Triclinic Ba8Cd3Cu3Zn2 from first principles

Ba8Cd3Cu3Zn2 was derived from Ba4Au3Zn (Pmm2; itself a constructed crystal) by replacing 50% of the Au by Cu in an ordered pattern, then rearranging the Cu and Au atoms into a pattern of space group P1, then replacing Au by Cd.

Method
We optimised the atoms and lattice with plane-wave r2SCAN in our DFT code. For comparison we relaxed it with the hybrid HSE06 (our DFT code) and PBEsol (our DFT code).

Computing times, on virtual CPUs of a shared AMD EPYC server
Method | k-points | One run
r2SCAN (our DFT code) | 5×5×3 | 2.8 min on 4 CPUs
r2SCAN (GPAW) | 5×5×3 | not given
PBEsol (our DFT code) | 5×5×3 | 2.8 min on 2 CPUs
r2SCAN+D3(BJ)-ATM (our DFT code) | 5×5×3 | 2.9 min on 2 CPUs
HSEsol (our DFT code) | 5×5×3 | 5.4 min on 12 CPUs
HSE06 (our DFT code) | 5×5×3 | 2.6 min on 12 CPUs
One run is the wall time to compute the 16-atom cell from scratch, at fixed geometry with those k-points, plus any analysis of its bands, orbitals and charges, which differs between methods.

HSE06 tends to make a metal's bands too wide and its moments too large, so a GGA is often nearer to measurement. The density of states is a broadened average over interpolated bands, and can be 20% or more from the value at the Fermi level itself.

Structure
The crystal is triclinic (P1). Its primitive cell in fractional coordinates:
a, b, c = 6.979, 6.996, 12.878 Å; α, β, γ = 105.14°, 106.58°, 89.03°
Zn 0.0276 0.5669 0.0911
Zn 0.5479 0.0411 0.0913
Ba 0.9837 0.9971 0.0023
Ba 0.4909 0.5207 0.9926
Ba 0.398 0.895 0.2891
Ba 0.8821 0.4012 0.2796
Ba 0.0087 0.0089 0.4919
Ba 0.4881 0.4884 0.5014
Ba 0.387 0.9237 0.786
Ba 0.8718 0.393 0.7865
Cu 0.3461 0.3358 0.687
Cu 0.5268 0.0678 0.5953
Cu 0.8315 0.8442 0.1809
Cd 0.8316 0.8661 0.6964
Cd 0.0441 0.5408 0.5849
Cd 0.3412 0.3535 0.1951

Properties
Formation energy (eV/atom): r2SCAN gives −0.134, HSE06 gives −0.136, PBEsol gives −0.107
Volume per atom (Å³): r2SCAN gives 36.28, HSE06 gives 38.04, PBEsol gives 34.11
Density of states within 0.4 eV of E_F (states/eV per atom): r2SCAN gives 0.90, HSE06 gives 0.77, PBEsol gives 0.89

It has no band gap in r2SCAN. It has none in HSEsol or HSE06 either.